Relaxed structures from a DFT study of interstitial H in amorphous Ga-Zn oxide (Ga:Zn = 5:1)

They can include metastable forms and reference structures, such as a clean host or a free molecule. Learned potentials proposed many of the starting structures, and made any amorphous part.

A periodic cell (Ga60HO102Zn12, charge +1), relaxed in r2SCAN:
175
Lattice="12.7669 0 0 0 12.7669 0 0 0 12.7669" pbc="T T T"
O 12.222 12.101 0.085
O 10.999 3.806 0.222
O 0.72 5.16 0.168
O 0.56 2.148 0.323
Ga 3.852 6.958 0.323
O 11.96 9.162 0.288
O 7.501 0.535 0.366
Ga 5.899 9.792 0.362
Ga 1.169 8.917 0.508
Ga 11.809 1.052 0.601
Ga 1.261 11.718 0.615
O 2.683 0.186 0.679
Ga 7.086 2.304 0.687
Zn 10.916 10.826 0.821
O 10.562 6.469 0.92
O 4.71 8.518 1.027
O 5.876 3.955 1.086
O 2.825 3.048 1.234
O 7.574 9.788 1.182
Zn 4.44 12.519 1.311
O 8.06 5.97 1.353
Zn 8.256 11.836 1.4
O 3.026 5.942 1.607
Ga 1.773 1.534 1.671
Ga 11.456 7.956 1.721
O 0.555 7.598 1.756
O 1.675 10.243 1.801
Ga 1.077 5.825 1.944
Ga 4.479 3.051 1.966
Ga 11.206 3.571 2.034
O 0.63 0.078 2.159
O 5.172 1.374 2.193
O 11.105 1.746 2.231
O 10.136 9.306 2.216
Ga 6.658 5.238 2.314
O 7.835 2.255 2.447
O 12.753 4.295 2.629
Ga 9.631 6.114 2.618
O 10.087 11.926 2.603
Ga 8.168 8.881 2.709
O 5.31 6.416 2.831
Ga 4.914 8.21 2.861
O 4.396 11.275 2.934
O 9.824 4.321 3.01
O 7.173 12.143 3.06
Ga 6.665 1.106 3.304
Ga 2.773 10.432 3.27
Ga 3.634 5.618 3.409
O 11.253 6.99 3.35
O 6.351 9.135 3.426
Ga 10.435 0.686 3.632
O 1.573 2.049 3.614
O 4.29 3.879 3.615
O 8.498 7.234 3.6
O 1.734 5.548 3.727
O 3.371 8.719 3.739
Ga 10.272 10.487 3.798
Ga 6.017 10.915 3.754
Ga 0.908 0.312 3.926
O 6.993 4.356 3.912
Ga 8.569 3.267 3.956
Ga 0.793 3.701 4.228
O 8.691 9.643 4.44
O 1.917 11.64 4.522
O 11.788 9.805 4.639
O 12.005 0.376 4.669
O 9.183 1.559 4.667
Ga 11.891 7.942 4.759
O 6.235 1.817 4.962
Ga 5.5 3.617 5.03
O 11.974 3.099 5.233
O 3.726 6.241 5.199
Ga 8.792 7.966 5.379
O 10.045 11.574 5.437
O 6.553 11.118 5.515
Ga 1.903 6.126 5.624
O 9.017 3.947 5.703
O 0.556 7.397 5.707
Zn 3.735 8.355 5.68
O 1.576 4.3 5.872
O 10.53 7.597 5.999
O 3.737 10.293 6.089
Ga 8.389 11.021 6.113
Ga 12.166 1.419 6.23
O 4.149 2.611 6.301
Ga 11.694 10.941 6.289
Ga 2.166 11.168 6.331
Ga 10.681 3.741 6.358
O 5.411 7.999 6.477
O 5.996 4.529 6.588
Zn 7.856 5.129 6.609
O 7.858 6.998 6.573
Zn 8.62 1.41 6.662
Ga 5.556 1.472 6.721
O 0.707 10.103 6.702
O 1.168 1.664 6.825
Zn 4.977 6.146 6.824
Ga 5.281 10.908 6.809
Ga 2.45 3.005 6.891
O 8.431 9.405 7.081
O 2.553 7.495 7.174
O 12.225 12.531 7.232
O 10.625 2.023 7.317
O 8.196 12.36 7.423
O 5.063 12.636 7.427
Ga 0.947 8.429 7.459
Ga 6.819 8.408 7.517
Ga 10.884 6.834 7.616
O 7.006 2.082 7.659
O 10.918 5.004 7.659
O 2.48 12.288 7.727
O 10.989 10.212 7.849
Ga 0.94 0.312 8.328
O 12.54 7.214 8.326
O 5.983 10.052 8.253
O 2.39 3.866 8.512
Zn 6.517 3.688 8.591
O 8.163 4.83 8.678
O 4.415 6.103 8.7
Ga 9.552 9.39 8.717
O 9.707 7.482 8.912
Ga 3.18 7.557 9.002
Ga 3.975 12.535 8.971
Ga 11.027 1.517 9.149
Ga 7.565 11.967 9.11
O 6.891 7.596 9.168
O 1.708 8.85 9.21
O 0.089 1.623 9.362
Zn 10.15 4.485 9.358
Ga 11.639 11.138 9.371
Ga 8.249 6.445 9.536
O 3.456 1.348 9.59
O 0.609 11.605 9.583
Zn 1.013 3.244 9.705
Ga 3.501 4.82 9.66
O 8.392 10.408 9.718
Ga 0.385 6.319 9.836
O 10.582 12.608 9.797
O 3.539 11.007 9.92
Ga 5.207 10.123 9.999
O 5.832 11.985 9.994
O 10.049 2.742 10.052
O 5.199 3.836 10.116
O 2.207 6.271 10.077
O 4.38 8.437 10.094
Ga 1.841 10.375 10.235
O 12.508 4.623 10.291
O 10.935 9.705 10.264
O 7.953 0.353 10.534
Ga 5.846 7.435 10.733
Ga 4.219 2.347 10.858
O 2.712 3.543 11.145
O 9.933 5.276 11.221
O 7.43 6.242 11.244
O 12.241 7.018 11.307
O 6.367 9.242 11.402
Ga 9.526 12.724 11.38
Ga 11.133 8.447 11.511
H 2.088 7.261 11.553
Zn 8.389 9.748 11.591
Ga 6.369 0.084 11.679
Ga 9.683 3.09 11.848
Zn 6.299 4.615 11.76
O 4.924 6.199 11.838
O 9.36 8.102 11.887
O 5.408 1.669 12.048
Ga 11.754 5.279 12.042
O 1.51 10.346 12.04
O 7.906 3.395 12.214
O 10.271 1.333 12.338
O 2.375 7.788 12.331
Ga 8.938 6.371 12.467
O 9.347 11.257 12.483
Ga 1.651 3.626 12.654
O 5.443 11.513 12.763

A periodic cell (Ga60HO102Zn12, charge +1), relaxed in HSE06:
175
Lattice="12.7669 0 0 0 12.7669 0 0 0 12.7669" pbc="T T T"
O 5.458 11.515 0.005
O 12.227 12.105 0.106
O 11.008 3.809 0.224
O 0.724 5.144 0.181
O 0.567 2.145 0.327
Ga 3.861 6.971 0.33
O 11.961 9.151 0.287
O 7.503 0.543 0.361
Ga 5.911 9.794 0.363
Ga 1.168 8.919 0.513
Ga 11.812 1.058 0.598
Ga 1.263 11.718 0.622
O 2.68 0.182 0.69
Ga 7.093 2.308 0.684
Zn 10.917 10.822 0.823
O 10.548 6.483 0.935
O 4.724 8.525 1.033
O 5.878 3.953 1.086
O 2.828 3.041 1.239
O 7.583 9.788 1.18
O 8.057 5.96 1.346
Zn 4.44 12.516 1.315
Zn 8.254 11.845 1.403
O 3.032 5.956 1.608
Ga 1.773 1.53 1.674
Ga 11.455 7.957 1.727
O 0.551 7.595 1.751
O 1.682 10.242 1.803
Ga 1.081 5.827 1.942
Ga 4.482 3.054 1.962
Ga 11.21 3.577 2.033
O 0.641 0.076 2.168
O 5.173 1.381 2.186
O 11.108 1.753 2.224
O 10.149 9.32 2.226
Ga 6.657 5.237 2.311
O 7.829 2.261 2.446
O 12.749 4.3 2.642
Ga 9.629 6.117 2.611
O 10.082 11.932 2.624
Ga 8.18 8.893 2.71
O 5.314 6.421 2.829
Ga 4.927 8.214 2.865
O 4.394 11.286 2.949
O 9.825 4.325 3.001
O 7.161 12.153 3.058
Ga 6.659 1.114 3.295
Ga 2.776 10.437 3.273
Ga 3.637 5.623 3.404
O 11.25 7.005 3.358
O 6.359 9.151 3.41
Ga 10.438 0.698 3.627
O 1.568 2.044 3.616
O 4.301 3.89 3.605
O 8.506 7.244 3.587
O 1.74 5.543 3.715
O 3.391 8.733 3.74
Ga 10.274 10.493 3.813
Ga 6.018 10.921 3.755
Ga 0.906 0.309 3.93
O 6.997 4.353 3.906
Ga 8.575 3.272 3.95
Ga 0.789 3.692 4.227
O 8.698 9.636 4.445
O 1.909 11.635 4.528
O 12.002 0.395 4.664
O 9.185 1.569 4.662
O 11.779 9.802 4.661
Ga 11.89 7.941 4.771
O 6.216 1.813 4.951
Ga 5.501 3.613 5.021
O 3.71 6.252 5.19
O 11.979 3.106 5.252
Ga 8.802 7.96 5.37
O 6.554 11.116 5.515
O 10.041 11.562 5.455
Ga 1.894 6.123 5.599
O 9.028 3.959 5.693
O 0.558 7.391 5.71
Zn 3.735 8.366 5.688
O 1.581 4.3 5.858
O 10.533 7.588 6.008
O 3.735 10.304 6.095
Ga 8.386 11.016 6.126
Ga 12.167 1.421 6.231
O 4.144 2.614 6.296
Ga 11.687 10.931 6.306
Ga 2.158 11.161 6.334
Ga 10.678 3.739 6.364
O 5.423 7.999 6.454
O 5.987 4.536 6.569
Zn 7.844 5.136 6.58
O 7.862 7.006 6.563
Zn 8.614 1.401 6.664
Ga 5.541 1.47 6.71
O 0.706 10.092 6.712
O 1.166 1.662 6.823
Zn 4.96 6.153 6.81
Ga 5.28 10.918 6.804
Ga 2.443 3.003 6.881
O 8.427 9.405 7.089
O 2.559 7.513 7.178
O 12.228 12.527 7.216
O 10.625 2.019 7.321
O 8.179 12.354 7.431
O 5.047 12.64 7.423
Ga 0.951 8.422 7.472
Ga 6.815 8.412 7.506
O 6.99 2.089 7.636
Ga 10.888 6.823 7.623
O 10.897 4.996 7.67
O 2.467 12.282 7.729
O 10.983 10.221 7.868
O 5.972 10.051 8.243
Ga 0.926 0.296 8.322
O 12.545 7.197 8.328
O 2.393 3.849 8.507
Zn 6.495 3.695 8.568
O 8.138 4.845 8.67
O 4.399 6.098 8.684
Ga 9.55 9.384 8.717
O 9.7 7.478 8.905
Ga 3.182 7.556 9.004
Ga 3.964 12.53 8.967
Ga 7.566 11.953 9.12
Ga 11.03 1.512 9.152
O 6.873 7.603 9.159
O 1.705 8.844 9.223
Zn 10.066 4.464 9.342
O 0.087 1.61 9.352
Ga 11.63 11.129 9.398
Ga 8.229 6.462 9.519
O 3.467 1.338 9.6
Ga 3.495 4.817 9.642
O 0.6 11.591 9.581
Zn 1.028 3.22 9.712
O 8.395 10.398 9.72
Ga 0.397 6.31 9.839
O 10.587 12.608 9.812
O 3.537 11.004 9.914
Ga 5.205 10.121 9.989
O 5.835 11.974 9.995
O 10.053 2.732 10.056
O 5.187 3.843 10.11
O 2.216 6.269 10.077
O 4.385 8.436 10.087
Ga 1.84 10.373 10.24
O 12.55 4.613 10.306
O 10.935 9.685 10.27
O 7.95 0.339 10.537
Ga 5.852 7.451 10.742
Ga 4.222 2.351 10.853
O 2.711 3.531 11.148
O 9.939 5.255 11.226
O 7.441 6.248 11.23
O 12.236 6.998 11.3
O 6.363 9.247 11.402
Ga 9.521 12.735 11.389
Ga 11.137 8.429 11.516
H 2.103 7.276 11.557
Zn 8.405 9.745 11.595
Ga 6.367 0.086 11.679
Zn 6.306 4.625 11.757
Ga 9.691 3.1 11.85
O 4.947 6.225 11.856
O 9.366 8.091 11.885
O 5.415 1.673 12.033
Ga 11.775 5.251 12.017
O 1.507 10.348 12.045
O 7.914 3.397 12.215
O 10.278 1.341 12.335
O 2.379 7.792 12.34
Ga 8.947 6.362 12.464
O 9.353 11.265 12.484
Ga 1.661 3.62 12.659

A periodic cell (Ga60O102Zn12), relaxed in r2SCAN:
174
Lattice="12.7669 0 0 0 12.7669 0 0 0 12.7669" pbc="T T T"
O 5.483 11.536 0.001
O 12.24 12.16 0.101
O 11.028 3.823 0.242
O 0.747 5.184 0.209
Ga 3.718 7.047 0.167
O 7.547 0.548 0.343
O 12.011 9.209 0.33
O 0.577 2.183 0.354
Ga 5.93 9.807 0.357
Ga 1.285 8.926 0.506
Ga 11.812 1.108 0.578
Ga 1.286 11.759 0.626
O 2.714 0.234 0.683
Ga 7.138 2.319 0.67
Zn 10.964 10.865 0.842
O 10.645 6.48 0.915
O 4.753 8.533 0.985
O 5.922 3.974 1.072
O 2.852 3.079 1.248
O 7.615 9.804 1.174
Zn 4.464 12.54 1.306
O 8.125 5.987 1.351
Zn 8.28 11.834 1.386
O 3.074 6.002 1.59
Ga 1.798 1.562 1.691
Ga 11.518 7.989 1.746
O 0.595 7.645 1.83
O 1.713 10.289 1.811
Ga 4.519 3.073 1.945
Ga 1.146 5.882 1.957
Ga 11.249 3.584 2.052
O 0.68 0.096 2.186
O 5.221 1.398 2.174
O 11.126 1.758 2.229
O 10.157 9.303 2.233
Ga 6.701 5.264 2.3
O 7.894 2.251 2.427
Ga 9.677 6.128 2.626
O 10.127 11.921 2.61
O 0.017 4.325 2.652
Ga 8.194 8.889 2.712
Ga 4.938 8.213 2.797
O 5.379 6.433 2.865
O 4.429 11.323 2.95
O 9.861 4.335 3.013
O 7.211 12.145 3.047
Ga 6.713 1.111 3.279
Ga 2.811 10.458 3.267
Ga 3.685 5.646 3.38
O 11.271 6.999 3.365
O 6.373 9.146 3.397
Ga 10.473 0.686 3.627
O 1.606 2.073 3.633
O 4.326 3.896 3.593
O 8.526 7.238 3.602
O 1.789 5.561 3.732
O 3.425 8.748 3.722
Ga 6.049 10.921 3.748
Ga 10.306 10.479 3.808
Ga 0.955 0.331 3.95
Ga 8.61 3.27 3.95
O 7.035 4.344 3.875
Ga 0.823 3.727 4.238
O 8.72 9.64 4.455
O 1.953 11.651 4.541
O 12.037 0.384 4.667
O 9.219 1.559 4.662
O 11.824 9.796 4.65
Ga 11.929 7.933 4.776
O 6.288 1.811 4.941
Ga 5.541 3.61 4.994
O 12.003 3.113 5.247
O 3.778 6.271 5.176
Ga 8.828 7.953 5.387
O 10.086 11.565 5.444
O 6.593 11.12 5.509
Ga 1.964 6.138 5.632
O 9.052 3.955 5.696
O 0.577 7.37 5.738
Zn 3.784 8.366 5.658
O 1.624 4.31 5.876
O 10.568 7.595 6.019
O 3.772 10.296 6.1
Ga 8.429 11.004 6.116
Ga 12.188 1.421 6.227
O 4.178 2.57 6.239
Ga 11.733 10.931 6.302
Ga 2.201 11.167 6.343
Ga 10.701 3.745 6.377
O 6.019 4.515 6.536
O 5.466 8.058 6.475
Zn 7.886 5.106 6.649
O 7.873 6.986 6.559
Zn 8.647 1.408 6.659
Ga 5.586 1.457 6.693
O 0.748 10.093 6.713
O 1.204 1.637 6.774
Ga 2.489 2.971 6.842
Zn 5.076 6.176 6.752
Ga 5.328 10.89 6.807
O 8.485 9.392 7.091
O 2.608 7.512 7.159
O 12.255 12.53 7.236
O 10.648 2.017 7.311
O 8.235 12.353 7.418
O 5.101 12.625 7.421
Ga 0.997 8.422 7.486
Ga 6.876 8.399 7.539
O 7.024 2.07 7.646
Ga 10.969 6.85 7.639
O 10.99 5.018 7.652
O 2.518 12.303 7.722
O 11.024 10.212 7.862
Ga 0.975 0.316 8.328
O 6.067 10.078 8.26
O 12.601 7.232 8.393
O 2.488 3.767 8.484
Zn 6.56 3.662 8.618
O 8.138 4.802 8.643
O 4.528 6.108 8.623
Ga 9.596 9.37 8.737
O 9.76 7.461 8.922
Ga 3.255 7.543 8.998
Ga 4.012 12.521 8.967
Ga 11.06 1.536 9.148
Ga 7.593 11.954 9.101
O 6.999 7.61 9.192
O 1.763 8.829 9.23
O 0.13 1.664 9.324
Ga 11.678 11.151 9.376
Zn 10.711 4.558 9.496
Ga 3.596 4.81 9.531
Ga 8.312 6.369 9.518
O 3.472 1.307 9.625
O 0.655 11.598 9.568
Zn 1.099 3.268 9.732
O 8.453 10.421 9.726
O 10.629 12.631 9.807
O 2.321 6.181 9.936
O 3.579 10.981 9.897
O 10.143 2.826 10.024
Ga 0.534 6.442 9.97
O 4.471 8.428 10.05
Ga 5.254 10.122 9.993
O 5.863 11.992 9.995
O 5.199 3.824 10.117
O 12.59 4.694 10.313
O 10.982 9.716 10.274
Ga 1.882 10.354 10.266
O 7.984 0.365 10.511
Ga 5.922 7.444 10.739
Ga 4.206 2.345 10.876
O 2.681 3.497 11.15
O 9.989 5.29 11.244
O 7.486 6.234 11.244
O 12.24 7.049 11.349
O 6.417 9.269 11.397
Ga 9.548 12.753 11.38
Ga 11.18 8.507 11.565
Zn 8.427 9.77 11.601
Ga 6.396 0.102 11.668
Ga 9.712 3.163 11.813
Zn 6.292 4.652 11.781
O 4.972 6.246 11.848
O 9.407 8.137 11.929
O 5.435 1.685 12.043
O 1.514 10.438 12.047
O 7.929 3.416 12.188
Ga 11.771 5.374 12.181
O 10.286 1.388 12.306
O 2.305 7.864 12.251
Ga 8.972 6.403 12.461
O 9.395 11.283 12.484
Ga 1.67 3.652 12.672

A periodic cell (Ga60HO102Zn12, net moment 1 μB), relaxed in r2SCAN:
175
Lattice="12.7669 0 0 0 12.7669 0 0 0 12.7669" pbc="T T T"
O 5.458 11.532 0.023
Ga 3.683 7.049 0.125
O 12.238 12.159 0.117
O 10.973 3.895 0.191
O 0.784 5.199 0.209
O 7.589 0.517 0.303
O 0.553 2.193 0.347
O 11.989 9.198 0.29
Ga 5.895 9.799 0.342
Ga 11.784 1.123 0.521
Ga 1.202 8.972 0.545
Ga 7.157 2.292 0.627
O 2.695 0.27 0.7
Ga 1.277 11.793 0.686
Zn 10.941 10.856 0.812
O 10.584 6.511 0.922
O 4.62 8.576 0.941
O 5.901 3.96 1.02
O 7.582 9.766 1.144
O 2.822 3.104 1.226
O 8.089 5.99 1.325
Zn 4.433 12.547 1.315
Zn 8.278 11.815 1.384
O 3.026 6.104 1.579
Ga 1.765 1.599 1.707
Ga 11.469 7.991 1.729
O 0.563 7.654 1.807
Ga 4.504 3.054 1.889
O 1.658 10.287 1.861
Ga 11.218 3.614 1.985
Ga 1.095 5.881 1.958
O 0.682 0.108 2.217
O 5.19 1.387 2.188
O 11.098 1.78 2.168
Ga 6.669 5.256 2.238
O 10.147 9.335 2.219
O 7.888 2.219 2.39
O 12.745 4.337 2.637
Ga 9.64 6.135 2.607
O 10.091 11.938 2.605
Ga 4.867 8.208 2.748
Ga 8.158 8.882 2.689
O 5.348 6.436 2.814
O 9.83 4.337 2.959
O 4.377 11.326 2.955
O 7.174 12.115 3.019
Ga 6.707 1.092 3.251
Ga 3.66 5.645 3.344
O 11.241 6.995 3.342
Ga 2.77 10.467 3.309
O 6.308 9.128 3.366
O 4.301 3.898 3.534
Ga 10.445 0.728 3.578
O 1.582 2.095 3.634
O 8.491 7.249 3.574
O 1.776 5.55 3.711
O 3.402 8.755 3.745
Ga 6.002 10.908 3.726
O 7.004 4.312 3.792
Ga 10.269 10.494 3.809
Ga 8.599 3.288 3.918
Ga 0.937 0.354 3.985
Ga 0.776 3.733 4.234
O 8.661 9.655 4.417
O 11.986 0.404 4.629
O 9.2 1.592 4.643
O 1.907 11.648 4.577
O 11.754 9.759 4.695
Ga 11.827 7.886 4.803
O 6.27 1.763 4.917
Ga 5.537 3.549 4.893
O 3.759 6.307 5.137
O 11.975 3.123 5.238
Ga 8.721 7.967 5.378
O 6.538 11.08 5.49
O 10.039 11.55 5.451
O 9.058 4.068 5.624
Ga 1.919 6.14 5.612
O 0.504 7.326 5.714
Zn 3.756 8.358 5.668
O 1.611 4.312 5.865
O 10.427 7.489 5.995
O 3.756 10.294 6.098
Ga 8.381 10.977 6.099
Ga 12.128 1.415 6.201
O 4.143 2.557 6.19
O 7.464 7.045 6.316
Ga 11.687 10.892 6.313
Ga 10.667 3.766 6.36
O 6.08 4.415 6.412
Ga 2.165 11.143 6.372
Zn 7.887 5.181 6.62
Zn 5.135 6.029 6.582
Zn 8.613 1.388 6.658
Ga 5.564 1.491 6.689
O 1.173 1.595 6.688
Ga 2.453 2.943 6.808
O 0.733 10.062 6.774
Ga 5.285 10.959 6.808
O 8.407 9.328 7.042
O 2.511 7.491 7.142
O 5.051 7.941 7.058
O 12.217 12.501 7.187
O 10.587 2.006 7.263
O 8.16 12.325 7.393
O 5.058 12.667 7.446
Ga 0.918 8.374 7.539
O 7.003 2.067 7.649
O 11.019 5.012 7.639
Ga 10.994 6.856 7.649
Ga 6.774 8.357 7.59
O 2.484 12.298 7.742
O 10.939 10.219 7.873
O 6.059 10.105 8.225
Ga 0.913 0.3 8.282
O 12.483 7.405 8.443
O 2.488 3.63 8.497
O 4.64 5.737 8.481
Zn 6.519 3.7 8.585
O 8.062 4.856 8.56
Ga 3.684 7.337 8.621
Ga 9.513 9.331 8.705
O 9.696 7.45 8.858
Ga 3.981 12.508 9.003
Ga 10.985 1.543 9.121
Ga 7.522 11.923 9.078
O 0.058 1.644 9.232
O 7.048 7.576 9.224
O 1.647 8.798 9.432
Ga 11.588 11.154 9.381
Zn 10.961 4.512 9.474
Ga 3.567 4.696 9.572
Ga 8.382 6.3 9.594
O 0.574 11.62 9.575
Zn 1.078 3.216 9.709
O 8.36 10.38 9.689
O 3.407 1.215 9.789
O 2.504 6.233 9.807
O 3.53 10.9 9.824
O 10.549 12.641 9.786
O 10.041 2.861 9.918
O 4.495 8.325 9.949
Ga 5.212 10.062 9.95
O 5.796 11.949 10.004
O 5.23 3.747 10.165
O 10.804 9.778 10.323
Ga 1.818 10.441 10.306
O 7.915 0.337 10.482
O 12.569 4.34 10.538
Ga 1.246 7.299 10.547
H 0.052 9.263 10.551
Ga 5.973 7.43 10.769
Ga 4.227 2.305 10.935
O 9.968 5.345 11.121
O 2.756 3.53 11.159
O 7.471 6.201 11.281
O 12.32 7.009 11.289
Ga 9.476 0.012 11.378
O 6.366 9.257 11.388
Ga 11.197 8.451 11.487
Zn 8.452 9.756 11.565
Ga 6.373 0.06 11.672
Ga 9.708 3.213 11.719
Zn 6.285 4.615 11.759
O 4.955 6.266 11.854
O 9.416 8.109 11.871
Ga 11.888 5.285 12.009
O 5.447 1.645 12.11
O 1.613 10.468 12.125
O 10.292 1.424 12.22
O 7.934 3.407 12.159
O 2.16 7.811 12.181
Ga 9.009 6.383 12.464
O 9.371 11.286 12.468
Ga 1.644 3.643 12.613

A periodic cell (Ga60HO102Zn12, net moment 1 μB), relaxed in HSE06:
175
Lattice="12.7669 0 0 0 12.7669 0 0 0 12.7669" pbc="T T T"
O 5.476 11.535 0.029
Ga 3.709 7.062 0.149
O 12.242 12.169 0.143
O 10.998 3.883 0.205
O 0.797 5.185 0.221
O 7.597 0.524 0.29
O 11.992 9.19 0.287
Ga 5.91 9.802 0.339
O 0.564 2.185 0.354
Ga 11.785 1.134 0.52
Ga 7.17 2.294 0.62
Ga 1.199 8.976 0.556
O 2.695 0.262 0.71
Ga 1.278 11.793 0.696
Zn 10.945 10.854 0.809
O 10.577 6.519 0.934
O 5.905 3.964 1.017
O 4.644 8.583 0.954
O 7.593 9.768 1.138
O 2.831 3.09 1.229
O 8.089 5.983 1.312
Zn 4.437 12.543 1.319
Zn 8.279 11.824 1.384
O 3.035 6.113 1.585
Ga 1.769 1.59 1.713
Ga 11.468 7.991 1.73
O 0.559 7.649 1.803
Ga 4.513 3.058 1.882
O 1.67 10.286 1.865
Ga 11.223 3.614 1.997
Ga 1.102 5.882 1.96
O 0.7 0.102 2.23
O 5.197 1.395 2.176
O 11.104 1.782 2.17
Ga 6.672 5.259 2.233
O 10.159 9.346 2.224
O 7.884 2.223 2.384
Ga 9.64 6.138 2.598
O 10.087 11.94 2.623
O 12.742 4.34 2.653
Ga 8.173 8.895 2.682
O 5.353 6.44 2.817
Ga 4.885 8.214 2.759
O 9.831 4.342 2.955
O 4.379 11.336 2.969
O 7.165 12.125 3.015
Ga 6.705 1.099 3.242
Ga 3.664 5.648 3.343
O 11.236 7.011 3.345
Ga 2.777 10.473 3.315
O 6.321 9.145 3.352
O 4.314 3.907 3.522
Ga 10.447 0.733 3.577
O 1.577 2.089 3.637
O 8.494 7.259 3.554
O 1.783 5.54 3.701
O 3.424 8.771 3.748
Ga 6.007 10.915 3.725
O 7.01 4.306 3.779
Ga 10.271 10.499 3.821
Ga 8.606 3.292 3.912
Ga 0.935 0.351 3.993
Ga 0.771 3.72 4.236
O 8.667 9.65 4.416
O 11.985 0.419 4.628
O 9.196 1.597 4.635
O 1.905 11.646 4.585
O 11.746 9.76 4.713
Ga 11.827 7.889 4.806
O 6.248 1.758 4.904
Ga 5.542 3.544 4.877
O 3.737 6.317 5.131
O 11.977 3.126 5.257
Ga 8.721 7.965 5.36
O 6.538 11.077 5.489
O 10.032 11.539 5.464
O 9.064 4.068 5.618
Ga 1.905 6.135 5.589
O 0.514 7.332 5.7
Zn 3.739 8.367 5.68
O 1.61 4.311 5.855
O 10.419 7.487 5.984
O 3.751 10.303 6.107
Ga 8.377 10.974 6.11
Ga 12.129 1.417 6.204
O 4.131 2.561 6.188
O 7.474 7.054 6.308
Ga 11.677 10.886 6.33
Ga 10.662 3.761 6.368
O 6.069 4.421 6.383
Ga 2.157 11.14 6.378
Zn 7.872 5.177 6.596
Zn 5.109 6.022 6.567
Zn 8.606 1.382 6.662
Ga 5.544 1.492 6.677
O 1.169 1.594 6.691
Ga 2.444 2.943 6.805
O 0.73 10.058 6.784
Ga 5.282 10.97 6.801
O 5.052 7.932 7.047
O 8.399 9.33 7.045
O 2.506 7.507 7.159
O 12.219 12.499 7.173
O 10.586 2.002 7.268
O 8.142 12.32 7.398
O 5.036 12.672 7.436
Ga 0.909 8.371 7.544
O 6.983 2.07 7.628
O 11.002 5.012 7.643
Ga 10.969 6.851 7.636
Ga 6.767 8.362 7.573
O 2.468 12.288 7.753
O 10.924 10.236 7.89
O 6.041 10.104 8.213
Ga 0.895 0.283 8.281
O 12.447 7.425 8.415
O 2.48 3.625 8.495
O 8.043 4.862 8.543
O 4.619 5.723 8.46
Zn 6.515 3.692 8.583
Ga 3.694 7.329 8.612
Ga 9.508 9.329 8.706
O 9.672 7.445 8.847
Ga 3.974 12.505 9.001
Ga 10.982 1.539 9.127
Ga 7.519 11.911 9.084
O 0.052 1.63 9.228
O 7.015 7.581 9.209
Ga 11.572 11.145 9.411
Zn 10.974 4.516 9.483
O 1.603 8.804 9.472
Ga 3.555 4.69 9.56
Ga 8.339 6.316 9.554
O 0.557 11.611 9.582
Zn 1.084 3.187 9.721
O 8.348 10.367 9.686
O 3.427 1.213 9.791
O 2.519 6.237 9.822
O 3.525 10.903 9.832
O 10.547 12.643 9.802
O 10.055 2.862 9.925
O 4.489 8.326 9.937
Ga 5.206 10.061 9.939
O 5.793 11.942 9.998
O 5.22 3.759 10.165
O 10.789 9.762 10.327
Ga 1.814 10.454 10.321
O 7.909 0.322 10.483
O 12.582 4.327 10.541
H 0.068 9.185 10.459
Ga 1.283 7.297 10.596
Ga 5.97 7.447 10.772
Ga 4.234 2.311 10.931
O 2.753 3.517 11.162
O 10 5.32 11.158
O 7.488 6.207 11.257
O 12.345 6.997 11.302
Ga 9.466 0.028 11.39
O 6.355 9.261 11.383
Ga 11.216 8.438 11.481
Zn 8.484 9.753 11.562
Ga 6.371 0.062 11.669
Ga 9.724 3.231 11.724
Zn 6.298 4.625 11.759
O 4.98 6.292 11.873
O 9.435 8.098 11.87
Ga 11.906 5.267 12.01
O 5.46 1.651 12.095
O 1.597 10.469 12.133
O 10.296 1.433 12.22
O 7.947 3.41 12.162
O 2.184 7.821 12.21
Ga 9.021 6.378 12.455
O 9.379 11.297 12.469
Ga 1.655 3.632 12.624
